Relaxed surfaces of B3N3Te6In2Sb2 (P3)

Miller indices refer to the conventional cell with roughly a = 4.3 Å, c = 25.7 Å. A slab's termination, or an adsorbate's site, needn't be the most stable one. Unless it was free, the lattice is the bulk crystal's, which may come from another functional.

A (0001) slab (3 B, 2 In, 3 N, 2 Sb and 6 Te atoms), relaxed in r2SCAN+rVV10 with the first 6 atoms held:
16
Lattice="4.3367 0 0 -2.1684 3.7557 0 0 0 36.2426" pbc="T T F"
Sb 2.168 1.252 13.094
Te 0 0 14.769
Te 0 2.504 17.904
In 2.168 1.252 19.244
Te 2.168 1.252 21.965
Sb 0 0 23.832
Te 0 0 7.154
In 0 2.504 8.501
Te 0 2.504 11.213
Te 0 2.504 25.506
B 1.446 0 29.088
N 2.891 0 29.091
B -0.723 1.252 29.088
N 0.723 1.252 29.091
N -1.446 2.504 29.091
B 1.446 2.504 29.088

A (0001) slab (3 B, 2 In, 3 N, 2 Sb and 6 Te atoms), relaxed in r2SCAN+rVV10 with the first 6 atoms held:
16
Lattice="4.3367 0 0 -2.1684 3.7557 0 0 0 36.2157" pbc="T T F"
In 0 2.504 12.05
Te 0 2.504 14.771
Sb 2.168 1.252 16.638
Te 0 0 18.312
Te 0 2.504 21.448
In 2.168 1.252 22.788
B 1.446 0 7.104
N 2.891 0 7.101
B -0.723 1.252 7.104
N 0.723 1.252 7.101
N -1.445 2.504 7.101
B 1.446 2.504 7.104
Te 0 0 10.703
Te 2.168 1.252 25.502
Sb 0 0 27.382
Te 0 2.504 29.05
